Relaxed structures: Im-3m Ta(110) on Pbcn MgTe2O5(010)

11 cells of Ta(110) on 2 of MgTe2O5(010), with [3-3-1] along [100]; the film is strained by +2.4% and −0.8% in the plane and −0.8% along its normal. The learned potential PET-MAD placed the film on the substrate, for up to three pairs of terminations. DFT then relaxed up to 6 Å on each side of the interface, with the rest of the substrate held and the rest of the film rigid, and the same atoms of each slab alone.

The interface (Mg16O80Ta55Te32), relaxed in r2SCAN+rVV10:
183
Lattice="0 7.2171 0 -11.8787 0 0 0 0 44.8" pbc="T T F"
O -11.806 1.145 6.533
O -5.866 1.145 6.533
O -8.987 6.09 6.537
O -3.048 6.09 6.537
O -10.397 3.613 6.584
O -4.457 3.613 6.584
Mg -7.425 0.007 6.889
Mg -1.486 0.007 6.889
Te -8.953 4.534 7.544
Te -3.013 4.534 7.544
Te -11.842 2.694 7.551
Te -5.902 2.694 7.551
O -7.969 1.411 8.158
O -2.03 1.411 8.158
O -6.882 5.818 8.153
O -0.942 5.818 8.153
O -10.826 2.221 9.083
O -4.887 2.221 9.083
O -9.966 4.995 9.083
O -4.027 4.995 9.083
Te -8.934 0.961 9.699
Te -2.995 0.961 9.699
Te -11.852 6.255 9.696
Te -5.912 6.255 9.696
O -7.421 0.005 10.625
O -1.482 0.005 10.625
O -8.643 2.546 10.637
O -2.704 2.546 10.637
O -6.207 4.669 10.633
O -0.268 4.669 10.633
Mg -10.395 3.606 10.691
Mg -4.455 3.606 10.691
Mg -7.424 3.609 11.924
Mg -1.485 3.609 11.924
O -10.394 0 11.977
O -4.455 0 11.977
O -11.584 2.534 12.024
O -5.644 2.534 12.024
O -9.204 4.683 12.024
O -3.265 4.683 12.024
Te -11.844 0.96 12.966
Te -5.905 0.96 12.966
Te -8.944 6.257 12.966
Te -3.004 6.257 12.966
O -7.819 2.232 13.492
O -1.88 2.232 13.492
O -7.029 4.985 13.492
O -1.09 4.985 13.492
O -10.789 1.376 14.454
O -4.85 1.376 14.454
O -9.999 5.841 14.454
O -4.059 5.841 14.454
Te -8.874 2.648 14.979
Te -2.935 2.648 14.979
Te -5.974 4.569 14.979
Te -0.035 4.569 14.979
O -8.614 1.075 15.921
O -2.674 1.075 15.921
O -6.235 6.142 15.921
O -0.295 6.142 15.921
Mg -10.394 0 16.021
Mg -4.455 0 16.021
O -7.424 3.609 15.968
O -1.485 3.609 15.968
Mg -7.424 0 17.217
Mg -1.485 0 17.217
O -11.584 1.075 17.317
O -5.644 1.075 17.317
O -10.394 3.609 17.27
O -4.455 3.609 17.27
O -9.204 6.142 17.317
O -3.265 6.142 17.317
Te -11.844 2.648 18.26
Te -5.905 2.648 18.26
Te -8.944 4.569 18.26
Te -3.004 4.569 18.26
O -7.819 1.376 18.785
O -1.88 1.376 18.785
O -7.029 5.841 18.785
O -1.09 5.841 18.785
O -10.789 2.232 19.747
O -4.85 2.232 19.747
O -9.999 4.985 19.747
O -4.059 4.985 19.747
Te -8.874 0.96 20.272
Te -2.935 0.96 20.272
Te -5.974 6.257 20.272
Te -0.035 6.257 20.272
O -8.614 2.534 21.215
O -2.674 2.534 21.215
O -6.235 4.683 21.215
O -0.295 4.683 21.215
O -7.424 0 21.262
O -1.485 0 21.262
Mg -10.394 3.609 21.314
Mg -4.455 3.609 21.314
Mg -7.42 3.53 22.4
O -10.378 7.179 22.429
O -5.655 2.541 22.546
Mg -1.506 3.567 22.465
O -11.568 2.562 22.615
O -9.114 4.646 22.558
O -4.368 0.106 22.688
O -3.31 4.719 22.709
Te -11.674 0.918 23.469
Te -5.887 1.047 23.613
Te -8.989 6.081 23.725
Te -2.972 6.298 23.689
O -2.112 2.234 23.985
O -7.779 2.297 24.066
O -1.602 4.806 24.721
O -10.493 1.219 24.905
O -7.792 4.872 24.928
O -10.408 5.679 24.866
O -5.006 1.654 25.144
O -4.039 6.165 25.235
Te -2.583 3.343 25.386
Te -8.586 3.196 25.522
Mg -10.553 6.999 26.256
Mg -4.724 0.308 26.496
Te -0.172 2.509 26.985
Te -5.771 4.369 27.055
O -9.124 0.125 27.575
O -6.346 0.713 27.881
O -3.612 1.335 27.929
O -11.515 6.344 27.924
O -2.426 4.322 28.023
O -9.306 4.392 28.068
Ta -8.194 1.212 28.96
Ta -0.937 5.232 29.018
Ta -2.147 2.479 29.141
Ta -7.587 3.92 29.091
Ta -9.691 6.083 29.083
Ta -0.041 0.764 29.201
Ta -5.236 1.978 29.163
Ta -4.065 4.587 29.212
Ta -6.251 6.383 29.214
Ta -10.659 3.344 29.25
Ta -3.074 7.127 29.33
Ta -10.084 0.957 31.338
Ta -0.42 2.916 31.444
Ta -5.82 4.24 31.449
Ta -7.975 6.216 31.423
Ta -1.472 0.304 31.521
Ta -6.881 1.618 31.465
Ta -3.648 2.274 31.495
Ta -9.027 3.59 31.502
Ta -2.549 4.885 31.519
Ta -11.201 5.556 31.476
Ta -4.716 6.84 31.517
Ta -11.736 0.639 33.752
Ta -8.496 1.295 33.752
Ta -5.256 1.951 33.752
Ta -2.017 2.607 33.752
Ta -10.656 3.263 33.752
Ta -7.416 3.919 33.752
Ta -4.177 4.575 33.752
Ta -0.937 5.231 33.752
Ta -9.576 5.888 33.752
Ta -6.336 6.544 33.752
Ta -3.097 7.2 33.752
Ta -1.478 0.312 36.101
Ta -10.117 0.968 36.101
Ta -6.877 1.624 36.101
Ta -3.637 2.28 36.101
Ta -0.398 2.936 36.101
Ta -9.037 3.592 36.101
Ta -5.797 4.248 36.101
Ta -2.558 4.904 36.101
Ta -11.197 5.56 36.101
Ta -7.957 6.216 36.101
Ta -4.717 6.873 36.101
Ta -11.739 0.637 38.288
Ta -8.5 1.293 38.288
Ta -5.26 1.95 38.288
Ta -2.021 2.606 38.288
Ta -10.659 3.262 38.288
Ta -7.42 3.918 38.288
Ta -4.18 4.574 38.288
Ta -0.941 5.23 38.288
Ta -9.58 5.886 38.288
Ta -6.34 6.542 38.288
Ta -3.1 7.198 38.288

The strained slab of Im-3m Ta(110) alone (Ta55), relaxed in r2SCAN+rVV10:
55
Lattice="0 7.2171 0 -11.8787 0 0 0 0 22.4" pbc="T T F"
Ta -11.764 0.632 6.69
Ta -8.525 1.288 6.69
Ta -5.285 1.944 6.69
Ta -2.045 2.6 6.69
Ta -10.684 3.256 6.69
Ta -7.445 3.912 6.69
Ta -4.205 4.568 6.69
Ta -0.965 5.224 6.69
Ta -9.604 5.88 6.69
Ta -6.365 6.537 6.69
Ta -3.125 7.193 6.69
Ta -1.505 0.304 8.905
Ta -10.144 0.96 8.905
Ta -6.905 1.616 8.905
Ta -3.665 2.272 8.905
Ta -0.425 2.928 8.905
Ta -9.064 3.584 8.905
Ta -5.825 4.24 8.905
Ta -2.585 4.896 8.905
Ta -11.224 5.553 8.905
Ta -7.984 6.209 8.905
Ta -4.745 6.865 8.905
Ta -11.764 0.632 11.201
Ta -8.524 1.288 11.201
Ta -5.285 1.944 11.201
Ta -2.045 2.6 11.201
Ta -10.684 3.256 11.201
Ta -7.445 3.912 11.201
Ta -4.205 4.568 11.201
Ta -0.965 5.224 11.201
Ta -9.604 5.88 11.201
Ta -6.365 6.537 11.201
Ta -3.125 7.193 11.201
Ta -1.506 0.304 13.55
Ta -10.145 0.961 13.55
Ta -6.906 1.617 13.55
Ta -3.666 2.273 13.55
Ta -0.426 2.929 13.55
Ta -9.065 3.585 13.55
Ta -5.826 4.241 13.55
Ta -2.586 4.897 13.55
Ta -11.225 5.553 13.55
Ta -7.985 6.209 13.55
Ta -4.746 6.865 13.55
Ta -11.768 0.63 15.737
Ta -8.528 1.286 15.737
Ta -5.288 1.942 15.737
Ta -2.049 2.599 15.737
Ta -10.688 3.255 15.737
Ta -7.448 3.911 15.737
Ta -4.209 4.567 15.737
Ta -0.969 5.223 15.737
Ta -9.608 5.879 15.737
Ta -6.368 6.535 15.737
Ta -3.129 7.191 15.737
